Relaxed structures: Pnma SrCaSi(001) on P42/mnm SnO2(100)

2 cells of SrCaSi(001) on 5 of SnO2(100), with [010] along [010]; the film is strained by −0.7% and −3.2% in the plane and +1.7% along its normal. The learned potential PET-MAD placed the film on the substrate, for up to three pairs of terminations. DFT then relaxed up to 6 Å on each side of the interface, with the rest of the substrate held and the rest of the film rigid, and the same atoms of each slab alone.

The interface (20 Ca, 80 O, 20 Si, 40 Sn and 20 Sr atoms), relaxed in r2SCAN+rVV10:
180
Lattice="0 4.7519 0 -16.0241 0 0 0 0 56" pbc="T T F"
O -12.82 1.725 7.227
O -9.615 1.725 7.227
O -6.41 1.725 7.227
O -3.206 1.725 7.227
O -0.001 1.725 7.227
Sn -14.423 2.321 8.261
Sn -11.218 2.321 8.261
Sn -8.013 2.321 8.261
Sn -4.808 2.321 8.261
Sn -1.603 2.321 8.261
O -12.819 3.425 9.12
O -9.614 3.425 9.12
O -6.41 3.425 9.12
O -3.205 3.425 9.12
O 0 3.425 9.12
O -14.423 0.973 9.778
O -11.218 0.973 9.778
O -8.013 0.973 9.778
O -4.809 0.973 9.778
O -1.604 0.973 9.778
Sn -12.821 0.005 10.663
Sn -9.616 0.005 10.663
Sn -6.411 0.005 10.663
Sn -3.206 0.005 10.663
Sn -0.001 0.005 10.663
O -14.423 3.822 11.57
O -11.218 3.822 11.57
O -8.013 3.822 11.57
O -4.809 3.822 11.57
O -1.604 3.822 11.57
O -12.819 1.451 12.122
O -9.614 1.451 12.122
O -6.41 1.451 12.122
O -3.205 1.451 12.122
O 0 1.451 12.122
Sn -14.422 2.376 13.035
Sn -11.217 2.376 13.035
Sn -8.012 2.376 13.035
Sn -4.807 2.376 13.035
Sn -1.602 2.376 13.035
O -12.819 3.3 13.958
O -9.614 3.3 13.958
O -6.41 3.3 13.958
O -3.205 3.3 13.958
O 0 3.3 13.958
O -14.422 0.923 14.487
O -11.217 0.923 14.487
O -8.012 0.923 14.487
O -4.807 0.923 14.487
O -1.602 0.923 14.487
Sn -12.819 0 15.411
Sn -9.614 0 15.411
Sn -6.41 0 15.411
Sn -3.205 0 15.411
Sn 0 0 15.411
O -14.422 3.828 16.334
O -11.217 3.828 16.334
O -8.012 3.828 16.334
O -4.807 3.828 16.334
O -1.602 3.828 16.334
O -12.819 1.452 16.863
O -9.614 1.452 16.863
O -6.41 1.452 16.863
O -3.205 1.452 16.863
O 0 1.452 16.863
Sn -14.422 2.376 17.787
Sn -11.217 2.376 17.787
Sn -8.012 2.376 17.787
Sn -4.807 2.376 17.787
Sn -1.602 2.376 17.787
O -12.819 3.3 18.71
O -9.614 3.3 18.71
O -6.41 3.3 18.71
O -3.205 3.3 18.71
O 0 3.3 18.71
O -14.422 0.923 19.239
O -11.217 0.923 19.239
O -8.012 0.923 19.239
O -4.807 0.923 19.239
O -1.602 0.923 19.239
Sn -12.819 0 20.163
Sn -9.614 0 20.163
Sn -6.41 0 20.163
Sn -3.205 0 20.163
Sn 0 0 20.163
O -14.414 3.822 21.123
O -11.218 3.828 21.121
O -8.023 3.825 21.059
O -4.805 3.826 21.063
O -1.595 3.838 21.109
O -6.414 1.42 21.602
O -3.192 1.457 21.599
O -16.02 1.4 21.723
O -12.804 1.439 21.693
O -9.639 1.397 21.713
Sn -7.995 2.37 22.46
Sn -4.804 2.368 22.482
Sn -1.624 2.391 22.54
Sn -14.39 2.366 22.602
Sn -11.236 2.412 22.606
O -6.415 3.347 23.338
O -9.537 3.339 23.44
O -3.25 3.348 23.421
O -16.004 3.301 23.5
O -12.817 3.354 23.61
O -4.796 0.996 23.974
O -1.755 1.039 24.093
O -7.946 1.103 24.109
O -14.441 1.042 24.239
O -11.219 1.066 24.191
Sn -9.573 0.058 24.795
Sn -0.145 0.088 24.783
Sn -6.321 4.729 24.882
Sn -3.264 4.609 25.013
Sn -12.682 4.677 25.262
O -1.575 3.669 25.767
O -10.892 3.821 25.921
O -8.482 0.151 26.506
O -15.774 0.409 26.705
Sr -7.583 2.483 26.986
Sr -15.241 2.641 27.069
Si -4.886 0.265 27.459
Ca -1.715 0.073 27.826
Si -13.161 0.23 27.884
Ca -10.146 4.714 27.957
O -5.852 3.834 28.175
Ca -4.253 2.588 29.208
Ca -12.286 2.507 29.339
Si -9.287 2.385 29.777
Si -1.258 2.515 29.763
Sr -7.006 4.725 30.217
Sr -15.028 0.141 30.355
Sr -2.888 0.131 31.592
Sr -10.89 0.089 31.652
Si -13.212 2.456 32.254
Si -5.2 2.456 32.254
Ca -8.265 2.464 32.609
Ca -0.253 2.464 32.609
Ca -13.904 0.079 33.938
Ca -5.892 0.079 33.938
Si -8.958 0.088 34.295
Si -0.946 0.088 34.295
Sr -11.251 2.454 34.93
Sr -3.239 2.454 34.93
Sr -15.255 2.45 36.246
Sr -7.243 2.45 36.246
Si -12.961 0.084 36.88
Si -4.949 0.084 36.88
Ca -9.897 0.079 37.237
Ca -1.885 0.079 37.237
Ca -12.272 2.464 38.57
Ca -4.26 2.464 38.57
Si -9.205 2.454 38.924
Si -1.193 2.454 38.924
Sr -14.926 0.087 39.56
Sr -6.914 0.087 39.56
Sr -10.919 0.089 40.874
Sr -2.907 0.089 40.874
Si -13.212 2.456 41.51
Si -5.2 2.456 41.51
Ca -8.265 2.464 41.865
Ca -0.253 2.464 41.865
Ca -13.904 0.079 43.194
Ca -5.892 0.079 43.194
Si -8.958 0.088 43.551
Si -0.946 0.088 43.551
Sr -11.217 2.459 44.204
Sr -3.205 2.459 44.204
Sr -15.187 2.457 45.515
Sr -7.175 2.457 45.515
Si -12.988 0.082 46.239
Si -4.976 0.082 46.239
Ca -9.94 0.081 46.446
Ca -1.928 0.081 46.446
Ca -12.071 2.456 47.91
Ca -4.059 2.456 47.91
Si -9.116 2.457 47.956
Si -1.104 2.457 47.956
Sr -15.378 0.083 48.804
Sr -7.366 0.083 48.804

The strained slab of Pnma SrCaSi(001) alone (20 Ca, 20 Si and 20 Sr atoms), relaxed in r2SCAN+rVV10:
60
Lattice="0 4.7519 0 -16.0241 0 0 0 0 35.84" pbc="T T F"
Sr -14.736 2.37 7.018
Sr -6.719 2.373 7.014
Si -12.99 4.744 7.867
Ca -10.029 4.749 7.918
Si -4.979 4.744 7.867
Ca -2.012 4.747 7.92
Ca -12.163 2.369 9.376
Ca -4.151 2.368 9.376
Si -9.113 2.373 9.582
Si -1.1 2.372 9.585
Sr -14.924 4.745 10.308
Sr -6.915 4.745 10.303
Sr -10.887 4.742 11.622
Sr -2.876 4.742 11.621
Si -13.148 2.363 12.276
Si -5.136 2.363 12.276
Ca -8.201 2.371 12.631
Ca -0.189 2.371 12.631
Ca -13.84 4.739 13.96
Ca -5.828 4.739 13.96
Si -8.893 4.748 14.317
Si -0.881 4.748 14.317
Sr -11.187 2.362 14.952
Sr -3.175 2.362 14.952
Sr -15.191 2.357 16.268
Sr -7.179 2.357 16.268
Si -12.897 4.744 16.901
Si -4.885 4.744 16.901
Ca -9.832 4.739 17.259
Ca -1.821 4.739 17.259
Ca -12.207 2.371 18.591
Ca -4.196 2.371 18.591
Si -9.141 2.361 18.945
Si -1.129 2.361 18.945
Sr -14.862 4.747 19.581
Sr -6.85 4.747 19.581
Sr -10.855 4.749 20.895
Sr -2.843 4.749 20.895
Si -13.148 2.363 21.531
Si -5.136 2.363 21.531
Ca -8.201 2.371 21.887
Ca -0.189 2.371 21.887
Ca -13.84 4.739 23.216
Ca -5.828 4.739 23.216
Si -8.893 4.748 23.572
Si -0.881 4.748 23.572
Sr -11.153 2.367 24.226
Sr -3.141 2.367 24.226
Sr -15.123 2.365 25.537
Sr -7.111 2.365 25.537
Si -12.923 4.742 26.26
Si -4.911 4.742 26.26
Ca -9.876 4.74 26.467
Ca -1.863 4.74 26.467
Ca -12.006 2.363 27.931
Ca -3.994 2.363 27.931
Si -9.052 2.364 27.977
Si -1.04 2.364 27.977
Sr -15.314 4.742 28.826
Sr -7.302 4.742 28.826
